Relaxed point defects in Sc2MgTe4 (C2/m)

Each is one defect in a periodic cell, named by the atoms that it adds and removes. Nearby atoms may have rearranged, and its site needn't be the most stable one. Unless it was free, the lattice is the bulk crystal's, which may come from another functional.

Mg in place of one Te atom (Mg9Sc16Te31, charge +3, atomic moments summing to 0.4 μB), loosely relaxed in r2SCAN:
56
Lattice="3.2729 8.299 -6.4302 3.2729 -8.299 -6.4302 -12.1373 0 -6.34" pbc="T T T"
Mg -7.197 2.084 -15.959
Sc -4.164 -2.269 -14.366
Sc -4.153 2.142 -14.399
Te -6.721 -2.118 -12.983
Te 1.001 -0.029 -13.05
Te -6.76 2.039 -12.984
Te -6.736 -6.313 -12.911
Mg -8.816 -4.16 -12.852
Te -6.746 6.215 -12.901
Mg -1.095 -2.072 -12.791
Mg -1.108 2.025 -12.814
Mg -8.891 -0.067 -12.709
Te -3.313 -0.039 -12.653
Te -3.254 4.153 -12.554
Te -3.229 -4.231 -12.549
Sc 1.977 -2.119 -11.13
Sc 1.863 2.036 -11.143
Sc -5.762 -4.215 -11.031
Sc -5.769 -0.08 -11.007
Sc -5.786 4.15 -10.989
Te -0.729 -6.249 -9.922
Te -8.461 -4.174 -9.878
Te -0.698 -2.07 -9.936
Te -8.46 -0.048 -9.858
Te -0.75 2.037 -9.932
Te -0.718 6.163 -9.949
Te -8.478 4.166 -9.83
Te 2.935 -4.183 -9.361
Te -4.841 -6.295 -9.266
Te -4.806 -2.153 -9.277
Te 2.996 -0.037 -9.343
Te -4.81 2.037 -9.298
Te 2.931 4.128 -9.344
Te -4.86 6.229 -9.244
Sc 0.25 -4.154 -8.211
Sc 0.234 -0.009 -8.157
Sc 0.216 4.105 -8.159
Sc -7.481 -2.101 -8.071
Sc -7.482 2.017 -8.125
Te -2.257 -4.198 -6.634
Te -2.265 -0.026 -6.637
Te -2.273 4.139 -6.63
Mg -4.333 -2.128 -6.423
Mg -4.329 2.057 -6.424
Mg 3.238 4.131 -6.365
Te 1.19 -2.117 -6.257
Te 1.264 -6.291 -6.164
Te -6.452 -0.027 -6.201
Te 1.185 2.05 -6.236
Te 1.218 6.224 -6.235
Sc -1.325 -2.096 -4.733
Sc -8.85 -0.034 -4.698
Sc -1.332 2.066 -4.682
Te -0.355 -0.034 -2.992
Sc -3.045 -0.065 -1.795
Mg 0.06 -0.06 -0.252

Mg in place of one Sc atom (Mg9Sc15Te32, charge -1), relaxed in r2SCAN:
56
Lattice="3.2729 8.299 -6.4302 3.2729 -8.299 -6.4302 -12.1373 0 -6.34" pbc="T T T"
Mg -2.501 0.004 -17.365
Te -5.237 0.002 -16.294
Sc -4.224 -2.061 -14.584
Sc -4.227 2.064 -14.585
Te -6.734 -6.21 -12.973
Te -6.734 -2.077 -12.97
Te 0.964 0.002 -13.031
Te -6.735 2.078 -12.97
Te -6.736 6.212 -12.976
Mg -8.823 -4.169 -12.785
Mg -1.179 -2.089 -12.838
Mg -8.838 0.001 -12.779
Mg -1.181 2.092 -12.837
Mg -8.823 4.172 -12.785
Te -3.291 -4.153 -12.602
Te -3.286 0.002 -12.614
Te -3.292 4.157 -12.602
Sc 1.909 -2.073 -11.096
Sc 1.909 2.079 -11.096
Sc -5.793 -4.166 -11.024
Sc -5.796 0.002 -11.033
Sc -5.792 4.172 -11.025
Te -0.771 -6.227 -9.921
Te -8.491 -4.146 -9.886
Te -0.778 -2.075 -9.931
Te -8.492 0.002 -9.888
Te -0.777 2.077 -9.931
Te -8.49 4.15 -9.884
Te -0.769 6.232 -9.921
Te -4.816 -6.196 -9.256
Te 2.884 -4.142 -9.337
Te -4.822 -2.065 -9.281
Te 2.886 0.002 -9.334
Te -4.821 2.07 -9.283
Te 2.885 4.145 -9.338
Te -4.814 6.201 -9.257
Sc 0.202 -4.15 -8.167
Sc 0.207 0 -8.174
Sc 0.204 4.152 -8.168
Sc -7.52 -2.072 -8.121
Sc -7.518 2.072 -8.122
Te -2.304 -4.126 -6.589
Te -2.297 0.001 -6.598
Te -2.306 4.129 -6.59
Mg -4.473 -2.04 -6.388
Mg -4.472 2.042 -6.389
Mg -12.048 0.003 -6.304
Te 1.152 -6.224 -6.23
Te 1.158 -2.074 -6.231
Te -6.583 0.002 -6.177
Te 1.158 2.076 -6.232
Te 1.152 6.227 -6.23
Sc -1.354 -2.065 -4.65
Sc -1.355 2.068 -4.649
Te -0.374 0 -2.887
Sc -3.057 0.001 -1.731

Sc in place of one Te atom (Mg8Sc17Te31, charge +1), relaxed in r2SCAN:
56
Lattice="3.2729 8.299 -6.4302 3.2729 -8.299 -6.4302 -12.1373 0 -6.34" pbc="T T T"
Sc -2.604 0.005 -17.483
Te -5.208 -0.001 -16.312
Sc -4.228 -2.033 -14.532
Sc -4.225 2.033 -14.531
Te 0.926 0.001 -13.096
Te -6.68 -6.247 -13.024
Te -6.741 -2.077 -13.012
Te -6.745 2.072 -13.011
Te -6.682 6.251 -13.018
Mg -1.177 -2.132 -12.778
Mg -1.179 2.133 -12.771
Te -3.264 -4.188 -12.626
Te -3.245 -0.001 -12.596
Te -3.272 4.183 -12.618
Sc -5.775 -4.136 -11.106
Sc 1.92 -2.135 -11.091
Sc -5.802 -0.002 -11.05
Sc 1.919 2.134 -11.092
Sc -5.781 4.131 -11.112
Te -0.781 -6.206 -9.965
Te -0.78 6.205 -9.963
Te -8.462 -4.231 -9.924
Te -0.759 -2.083 -9.934
Te -0.759 2.079 -9.93
Te -8.466 4.23 -9.923
Te -8.448 -0.001 -9.846
Te 2.873 -4.187 -9.356
Te 2.884 -0.003 -9.389
Te 2.88 4.185 -9.358
Te -4.771 -6.207 -9.318
Te -4.838 -2.062 -9.292
Te -4.836 2.058 -9.295
Te -4.778 6.206 -9.324
Sc -7.53 -2.196 -8.236
Sc 0.223 -0.004 -8.203
Sc -7.528 2.196 -8.237
Sc 0.198 -4.136 -8.144
Sc 0.206 4.132 -8.147
Te -2.329 -4.124 -6.623
Te -2.334 -0.004 -6.639
Te -2.324 4.125 -6.625
Mg 3.288 -4.181 -6.489
Mg 3.284 -0.003 -6.468
Mg 3.287 4.178 -6.487
Mg -4.483 -1.994 -6.441
Mg -4.469 2.001 -6.447
Te 1.168 -6.222 -6.23
Te 1.181 -2.075 -6.244
Te 1.182 2.072 -6.243
Te 1.168 6.221 -6.227
Sc -1.317 -2.039 -4.711
Sc -1.317 2.038 -4.712
Sc -6.024 -0.002 -3.208
Te -0.35 -0.002 -2.943
Sc -2.999 -0.002 -1.741
Mg -0.014 -0.001 -0.05

Sc in place of one Te atom (Mg8Sc17Te31, charge +3, atomic moments summing to 1.1 μB), relaxed in r2SCAN:
56
Lattice="3.2729 8.299 -6.4302 3.2729 -8.299 -6.4302 -12.1373 0 -6.34" pbc="T T T"
Sc -2.67 0.002 -17.459
Te -5.27 -0.001 -16.324
Sc 0.495 -0.001 -15.975
Sc -4.275 -2.026 -14.536
Sc -4.274 2.023 -14.535
Te 0.929 -0.001 -13.078
Te -6.684 -6.272 -13.029
Te -6.771 -2.085 -13.023
Te -6.771 2.081 -13.023
Te -6.687 6.272 -13.026
Mg -1.204 -2.127 -12.782
Mg -1.207 2.125 -12.776
Te -3.292 -4.208 -12.664
Te -3.297 4.206 -12.662
Te -3.279 -0.002 -12.609
Sc -5.798 -4.15 -11.142
Sc 1.935 -2.121 -11.082
Sc -5.839 0 -11.07
Sc 1.935 2.119 -11.081
Sc -5.8 4.147 -11.146
Te -0.805 -6.218 -10.034
Te -8.511 -4.282 -9.98
Te -0.775 -2.092 -9.958
Te -0.775 2.088 -9.955
Te -8.511 4.277 -9.977
Te -0.804 6.216 -10.034
Te -8.493 -0.001 -9.861
Te 2.881 -4.211 -9.39
Te 2.883 -0.002 -9.386
Te 2.886 4.204 -9.389
Te -4.813 -6.204 -9.32
Te -4.891 -2.066 -9.31
Te -4.889 2.063 -9.312
Te -4.814 6.204 -9.326
Sc -7.607 -2.256 -8.324
Sc -7.603 2.253 -8.322
Sc 0.207 -4.144 -8.198
Sc 0.193 -0.004 -8.228
Sc 0.211 4.139 -8.2
Te -2.384 -0.003 -6.679
Te -2.282 -4.186 -6.644
Te -2.279 4.181 -6.647
Mg 3.272 -4.19 -6.535
Mg -4.313 -2.222 -6.537
Mg 3.249 -0.002 -6.473
Mg -4.312 2.218 -6.539
Mg 3.271 4.187 -6.531
Te 1.15 -6.229 -6.277
Te 1.158 -2.081 -6.285
Te 1.158 2.077 -6.285
Te 1.15 6.226 -6.275
Sc -1.314 -2.029 -4.744
Sc -1.314 2.026 -4.747
Te -0.341 -0.002 -2.974
Sc -2.996 -0.003 -1.775
Mg -0.029 -0.001 -0.077

Sc in place of one Te atom (Mg8Sc17Te31, charge +5), relaxed in r2SCAN:
56
Lattice="3.2729 8.299 -6.4302 3.2729 -8.299 -6.4302 -12.1373 0 -6.34" pbc="T T T"
Sc -4.188 -2.361 -14.319
Sc -4.068 2.262 -14.248
Te 0.992 -0.045 -13.075
Te -6.76 2.021 -13.052
Te -6.742 -2.143 -12.97
Te -6.758 -6.342 -12.899
Te -6.742 6.204 -12.891
Mg -1.122 -2.063 -12.779
Mg -1.109 1.994 -12.801
Te -3.366 -0.052 -12.674
Te -3.228 -4.267 -12.506
Te -3.222 4.181 -12.451
Sc 1.763 2.027 -11.193
Sc 1.944 -2.14 -11.146
Sc -5.757 -4.25 -11.041
Sc -5.787 -0.126 -10.981
Sc -5.804 4.176 -10.935
Te -0.748 6.164 -9.967
Te -0.748 -6.246 -9.91
Te -0.725 -2.052 -9.936
Te -0.79 2.034 -9.917
Te -8.465 -4.251 -9.821
Te -8.483 -0.084 -9.848
Te -8.505 4.13 -9.82
Sc 4.759 2.217 -9.592
Te 2.931 -4.175 -9.362
Te 3.002 -0.024 -9.357
Te 2.853 4.184 -9.359
Te -4.824 -2.183 -9.275
Te -4.825 2.02 -9.318
Te -4.889 -6.319 -9.249
Te -4.911 6.253 -9.226
Sc 0.236 -4.125 -8.243
Sc 0.214 -0.006 -8.145
Sc -7.486 2 -8.141
Sc 0.14 4.118 -8.137
Sc -7.472 -2.071 -8.049
Te -2.265 -4.205 -6.663
Te -2.291 -0.007 -6.675
Te -2.323 4.148 -6.639
Mg 3.303 -4.165 -6.523
Mg -4.318 -2.132 -6.435
Mg 3.214 -0.076 -6.354
Mg -4.337 2.057 -6.422
Te 1.178 -2.123 -6.254
Mg 3.207 4.138 -6.34
Te -6.42 -0.039 -6.193
Te 1.175 2.06 -6.24
Te 1.199 6.226 -6.244
Te 1.263 -6.305 -6.087
Sc -1.37 -2.04 -4.79
Sc -8.794 -0.046 -4.738
Sc -1.357 2.085 -4.683
Te -0.37 -0.024 -3.022
Sc -3.064 -0.089 -1.835
Mg 0.06 -0.102 -0.317

Sc in place of one Te atom (Mg8Sc17Te31, charge +2, atomic moments summing to 0.7 μB), relaxed in r2SCAN:
56
Lattice="3.2729 8.299 -6.4302 3.2729 -8.299 -6.4302 -12.1373 0 -6.34" pbc="T T T"
Sc -2.616 0.004 -17.48
Te -5.215 -0.002 -16.313
Sc -4.239 -2.034 -14.527
Sc -4.238 2.033 -14.524
Te 0.926 0 -13.085
Te -6.676 -6.258 -13.014
Te -6.746 -2.076 -13.016
Te -6.75 2.073 -13.014
Te -6.678 6.258 -13.007
Mg -1.184 -2.135 -12.774
Mg -1.186 2.135 -12.767
Te -3.268 -4.187 -12.636
Te -3.25 -0.001 -12.6
Te -3.275 4.182 -12.628
Sc -5.771 -4.127 -11.115
Sc 1.929 -2.136 -11.084
Sc -5.797 -0.001 -11.053
Sc 1.927 2.135 -11.085
Sc -5.775 4.123 -11.117
Te -0.773 -6.206 -9.973
Te -0.772 6.205 -9.972
Te -8.457 -4.238 -9.928
Te -0.759 -2.089 -9.93
Te -8.45 -0.001 -9.851
Te -0.761 2.086 -9.927
Te -8.463 4.235 -9.928
Te 2.873 -4.195 -9.355
Te 2.881 -0.001 -9.385
Te 2.878 4.189 -9.355
Te -4.783 -6.205 -9.316
Te -4.842 -2.065 -9.298
Te -4.838 2.061 -9.299
Te -4.785 6.206 -9.322
Sc -7.541 -2.197 -8.244
Sc 0.216 -0.004 -8.205
Sc -7.539 2.197 -8.247
Sc 0.198 -4.132 -8.14
Sc 0.203 4.128 -8.141
Te -2.323 -4.127 -6.616
Te -2.335 -0.002 -6.639
Te -2.321 4.127 -6.618
Mg 3.292 -4.181 -6.49
Mg 3.282 -0.002 -6.47
Mg -4.455 2.026 -6.454
Mg 3.289 4.179 -6.488
Mg -4.466 -2.02 -6.449
Te 1.164 -6.223 -6.234
Te 1.18 -2.075 -6.247
Te 1.181 2.071 -6.247
Te 1.163 6.223 -6.233
Sc -1.308 -2.034 -4.715
Sc -1.308 2.033 -4.717
Sc -6.018 -0.001 -3.175
Te -0.339 -0.001 -2.939
Sc -2.99 -0.002 -1.738
Mg -0.009 -0.001 -0.047

Sc in place of one Te atom (Mg8Sc17Te31, charge +4, atomic moments summing to 0.6 μB), loosely relaxed in r2SCAN:
56
Lattice="3.2729 8.299 -6.4302 3.2729 -8.299 -6.4302 -12.1373 0 -6.34" pbc="T T T"
Sc -2.691 0.001 -17.428
Te -5.288 -0.002 -16.314
Sc 0.424 -0.002 -15.944
Sc -4.284 -2.023 -14.529
Sc -4.283 2.021 -14.528
Te 0.95 -0.001 -13.089
Te -6.667 -6.282 -13.022
Te -6.771 -2.086 -13.024
Te -6.771 2.082 -13.022
Te -6.668 6.28 -13.019
Mg -1.208 -2.131 -12.781
Mg -1.21 2.129 -12.776
Te -3.301 -4.221 -12.681
Te -3.305 4.22 -12.679
Te -3.28 -0.001 -12.61
Sc -5.801 4.142 -11.151
Sc -5.799 -4.145 -11.149
Sc 1.936 -2.118 -11.063
Sc -5.84 -0.001 -11.072
Sc 1.937 2.116 -11.061
Te -0.821 -6.267 -10.021
Te -8.522 -4.307 -10.001
Te -0.785 -2.094 -9.959
Te -0.784 2.091 -9.956
Te -8.525 4.304 -9.998
Te -0.819 6.263 -10.022
Te -8.5 -0.001 -9.867
Te 2.883 -4.219 -9.385
Te 2.885 -0.003 -9.377
Te 2.887 4.216 -9.383
Te -4.826 -6.193 -9.313
Te -4.905 -2.068 -9.303
Te -4.903 2.065 -9.304
Te -4.827 6.192 -9.318
Sc -7.633 -2.28 -8.367
Sc -7.63 2.278 -8.366
Sc 0.212 -4.13 -8.203
Sc 0.187 -0.004 -8.227
Sc 0.216 4.125 -8.202
Te -2.391 -0.002 -6.673
Te -2.262 -4.2 -6.635
Mg -4.273 -2.265 -6.555
Mg -4.273 2.262 -6.556
Te -2.261 4.196 -6.638
Mg 3.284 -4.185 -6.542
Mg 3.254 -0.002 -6.473
Mg 3.283 4.182 -6.538
Te 1.144 -6.231 -6.283
Te 1.16 -2.079 -6.288
Te 1.158 2.075 -6.287
Te 1.146 6.226 -6.28
Sc -1.302 -2.032 -4.755
Sc -1.304 2.03 -4.756
Te -0.327 -0.002 -2.97
Sc -2.918 -0.004 -1.745
Mg 0.003 -0.002 -0.058

Sc in place of one Mg atom (Mg7Sc17Te32, charge +1), loosely relaxed in r2SCAN:
56
Lattice="3.2729 8.299 -6.4302 3.2729 -8.299 -6.4302 -12.1373 0 -6.34" pbc="T T T"
Sc -2.471 0.001 -17.439
Te -5.199 -0.001 -16.306
Sc -4.224 -2.103 -14.54
Sc -4.225 2.103 -14.541
Te -6.745 -6.232 -12.986
Te -6.733 -2.079 -12.986
Te 0.965 0 -13.007
Te -6.734 2.078 -12.988
Te -6.744 6.234 -12.987
Mg -8.86 -4.127 -12.77
Mg -1.166 -2.075 -12.809
Mg -8.862 -0.001 -12.77
Mg -1.167 2.075 -12.809
Te -3.291 -4.164 -12.609
Te -3.289 0.001 -12.628
Te -3.291 4.162 -12.608
Sc 1.899 -2.067 -11.053
Sc 1.897 2.068 -11.05
Sc -5.788 -4.124 -11.018
Sc -5.787 0.003 -11.045
Sc -5.786 4.127 -11.022
Te -0.78 -6.216 -9.921
Te -8.486 -4.144 -9.882
Te -0.787 -2.066 -9.918
Te -8.481 -0.001 -9.887
Te -0.79 2.06 -9.919
Te -8.482 4.149 -9.884
Te -0.779 6.214 -9.922
Te -4.811 -6.213 -9.278
Te 2.893 -4.144 -9.317
Te -4.803 -2.059 -9.282
Te 2.897 -0.002 -9.313
Te -4.8 2.063 -9.283
Te 2.897 4.145 -9.318
Te -4.812 6.21 -9.28
Sc 0.198 -4.13 -8.179
Sc 0.201 -0.002 -8.159
Sc -7.486 2.068 -8.15
Sc 0.199 4.123 -8.182
Sc -7.488 -2.069 -8.148
Te -2.3 -4.166 -6.595
Te -2.301 -0.003 -6.574
Te -2.3 4.165 -6.593
Mg -4.424 -2.077 -6.392
Mg -4.424 2.075 -6.392
Mg 3.275 4.125 -6.433
Te 1.156 -6.234 -6.212
Te 1.146 -2.078 -6.215
Te -6.556 0 -6.195
Te 1.146 2.077 -6.213
Te 1.156 6.229 -6.215
Sc -1.364 -2.105 -4.66
Sc -1.366 2.102 -4.659
Te -0.391 -0.004 -2.893
Sc -3.119 -0.002 -1.758
Sc 0 -0.001 0.001

One interstitial Mg atom (Mg17Sc32Te64, charge +2), relaxed in r2SCAN:
113
Lattice="-12.1373 -8.299 -6.34 12.1373 -8.299 6.34 -6.5457 -8.299 12.8603" pbc="T T T"
Sc -9.055 -8.334 -4.641
Te -8.086 -10.367 -2.851
Te -8.095 -6.227 -2.851
Sc -10.781 -10.381 -1.701
Te -5.581 -12.451 -0.155
Te -5.593 -8.303 -0.16
Mg -7.711 -14.509 0.047
Mg -7.711 -10.389 0.047
Mg 0.002 -8.299 0.001
Mg 0.027 -4.15 0.022
Mg 0.001 -0.001 0
Te -2.127 -14.519 0.217
Te -9.835 -12.448 0.243
Te -2.128 -10.374 0.217
Te -9.841 -8.301 0.237
Te -2.117 -6.227 0.218
Te -2.118 -2.07 0.216
Sc 2.971 -12.447 1.688
Sc 3.081 -8.263 1.7
Sc 3.084 -4.149 1.743
Sc -4.645 -14.518 1.787
Sc -12.345 -12.448 1.817
Sc -4.644 -10.378 1.787
Sc -4.627 -6.259 1.796
Te 0.412 -16.584 2.889
Te -7.329 -14.522 2.938
Te 0.358 -12.451 2.893
Te -7.329 -10.378 2.939
Te 0.408 -8.312 2.89
Te 0.384 -4.151 2.889
Te -3.648 -16.587 3.54
Te -3.664 -12.449 3.536
Te 4.043 -10.369 3.49
Te -3.648 -8.309 3.54
Te 4.052 -6.23 3.489
Te -3.667 -4.149 3.515
Te -11.367 -14.517 3.57
Te -11.367 -10.379 3.57
Sc 1.357 -6.219 4.639
Sc -6.341 -16.594 4.692
Sc -14.054 -14.56 4.724
Sc 1.32 -14.514 4.677
Sc -6.35 -12.45 4.682
Sc 1.32 -10.385 4.675
Sc -6.341 -8.305 4.692
Te 6.533 -12.449 6.148
Te -1.148 -18.673 6.223
Te -1.157 -14.523 6.234
Te -1.158 -10.376 6.233
Te 6.544 -8.299 6.18
Te -1.148 -6.227 6.222
Te -8.838 -16.602 6.284
Te -8.854 -12.45 6.268
Mg -3.271 -16.617 6.43
Mg -10.938 -14.564 6.416
Mg 4.397 -14.561 6.443
Mg -3.272 -12.448 6.43
Mg -10.937 -10.333 6.416
Mg 4.395 -10.335 6.444
Mg -3.271 -8.28 6.43
Mg -3.272 -4.149 6.431
Te -5.395 -18.67 6.639
Te -5.385 -14.52 6.627
Te 2.311 -12.447 6.593
Te -5.385 -10.373 6.628
Te 2.295 -8.295 6.577
Te -5.395 -6.223 6.638
Te -13.088 -16.598 6.68
Te -13.075 -12.447 6.711
Sc 7.51 -10.337 8.137
Sc -7.899 -18.677 8.223
Sc -0.202 -16.591 8.168
Sc -7.863 -14.512 8.185
Sc -0.193 -12.447 8.179
Sc -7.862 -10.383 8.183
Sc -0.203 -8.304 8.168
Te -2.877 -20.747 9.347
Te -2.895 -16.587 9.32
Te 4.824 -14.517 9.29
Te -2.879 -12.448 9.325
Te 4.824 -10.381 9.29
Te -2.896 -8.309 9.32
Te -10.594 -18.667 9.372
Te -10.587 -14.528 9.37
Mg -12.613 -12.448 9.684
Te 0.786 -14.518 9.922
Te 0.786 -10.376 9.922
Te -6.926 -20.745 9.973
Te -6.952 -16.584 9.972
Te -6.902 -12.446 9.968
Te -6.956 -8.313 9.971
Sc 5.802 -12.449 11.044
Sc -9.626 -20.748 11.118
Sc -1.916 -18.636 11.064
Sc -1.899 -14.519 11.073
Sc -1.898 -10.379 11.073
Sc -9.624 -16.634 11.161
Sc -9.515 -12.45 11.173
Te -4.426 -22.827 12.645
Te -4.426 -18.67 12.643
Te 3.299 -16.594 12.624
Te -4.415 -14.522 12.644
Te 3.293 -12.448 12.619
Te -4.415 -10.378 12.643
Mg -6.57 -20.747 12.839
Mg 1.169 -14.507 12.814
Mg 1.168 -10.388 12.814
Te -0.95 -16.594 13.02
Te -0.962 -12.447 13.014
Sc 4.239 -14.515 14.562
Te 1.554 -18.669 15.71
Te 1.544 -14.529 15.712
Sc 2.512 -16.563 17.502

One Mg vacancy (Mg15Sc32Te64, charge -2), relaxed in r2SCAN:
111
Lattice="-12.1373 -8.299 -6.34 12.1373 -8.299 6.34 -6.5457 -8.299 12.8603" pbc="T T T"
Sc -9.17 -8.298 -4.652
Te -8.101 -10.349 -2.858
Te -8.103 -6.247 -2.858
Sc -10.791 -10.315 -1.725
Te -5.611 -12.431 -0.169
Te -5.584 -8.302 -0.161
Mg -0.001 -12.554 -0.001
Mg -7.724 -10.378 0.023
Mg -0.001 -8.299 0
Mg -0.001 -4.045 0.001
Te -2.142 -14.515 0.199
Te -9.845 -12.442 0.239
Te -2.12 -10.378 0.202
Te -2.12 -6.219 0.202
Te -2.143 -2.084 0.198
Te -9.822 -8.298 0.279
Sc -4.605 -14.513 1.735
Sc 3.079 -12.485 1.708
Sc 3.07 -8.297 1.732
Sc 3.078 -4.11 1.708
Sc -12.338 -12.448 1.838
Sc -4.628 -10.373 1.769
Sc -4.629 -6.225 1.769
Te 0.361 -16.599 2.881
Te -7.316 -14.521 2.926
Te 0.387 -12.458 2.89
Te -7.318 -10.375 2.93
Te 0.384 -8.299 2.891
Te 0.388 -4.14 2.891
Te -3.662 -16.598 3.521
Te -3.658 -12.445 3.531
Te 4.043 -10.378 3.484
Te -3.658 -8.299 3.534
Te 4.043 -6.217 3.484
Te -3.659 -4.153 3.531
Te -11.369 -14.518 3.594
Te -11.367 -10.372 3.591
Sc 1.345 -14.584 4.614
Sc 1.362 -10.394 4.63
Sc 1.363 -6.207 4.631
Sc -6.34 -16.6 4.667
Sc -6.348 -12.452 4.683
Sc -6.347 -8.301 4.685
Sc -14.08 -14.513 4.785
Te -1.15 -18.672 6.235
Te -1.15 -14.526 6.236
Te 6.525 -12.469 6.17
Te -1.147 -10.374 6.233
Te 6.561 -8.302 6.164
Te -1.147 -6.226 6.232
Te -8.839 -16.599 6.283
Te -8.839 -12.444 6.283
Mg -3.272 -16.599 6.415
Mg 4.413 -14.52 6.363
Mg -3.274 -12.449 6.43
Mg 4.426 -10.366 6.376
Mg -3.277 -8.299 6.445
Mg 4.426 -6.234 6.376
Mg -3.274 -4.15 6.43
Mg -10.975 -18.664 6.484
Mg -10.974 -14.531 6.484
Mg -10.961 -10.377 6.498
Te -5.401 -18.672 6.627
Te -5.401 -14.524 6.628
Te 2.291 -12.454 6.578
Te -5.399 -10.372 6.625
Te 2.291 -8.299 6.578
Te -5.4 -6.226 6.625
Te -13.109 -16.595 6.696
Te -13.073 -12.428 6.69
Sc 7.532 -10.384 8.075
Sc -7.911 -18.69 8.23
Sc -0.202 -16.597 8.175
Sc -7.91 -14.504 8.231
Sc -0.201 -12.445 8.178
Sc -7.894 -10.314 8.247
Sc -0.209 -8.297 8.193
Te -2.89 -20.744 9.329
Te -2.891 -16.599 9.327
Te 4.819 -14.526 9.269
Te -2.89 -12.452 9.329
Te 4.821 -10.38 9.266
Te -2.887 -8.299 9.339
Te -10.591 -18.68 9.377
Te -10.59 -14.519 9.376
Te 0.77 -14.523 9.93
Te 0.768 -10.376 9.934
Te -6.936 -20.757 9.969
Te -6.931 -16.598 9.97
Te -6.935 -12.439 9.971
Te -6.909 -8.299 9.98
Sc 5.789 -12.449 11.022
Sc -1.92 -18.672 11.092
Sc -9.618 -16.6 11.129
Sc -1.921 -14.525 11.091
Sc -1.943 -10.384 11.125
Sc -9.626 -20.787 11.152
Sc -9.626 -12.412 11.152
Te 3.273 -16.6 12.581
Te 3.296 -12.456 12.621
Te -4.404 -22.813 12.663
Te -4.428 -18.679 12.659
Te -4.429 -14.52 12.659
Te -4.406 -10.382 12.662
Mg 1.176 -14.519 12.837
Te -0.965 -16.596 13.022
Te -0.938 -12.466 13.029
Sc 4.242 -14.583 14.586
Te 1.555 -18.651 15.719
Te 1.553 -14.548 15.719
Sc 2.622 -16.599 17.513
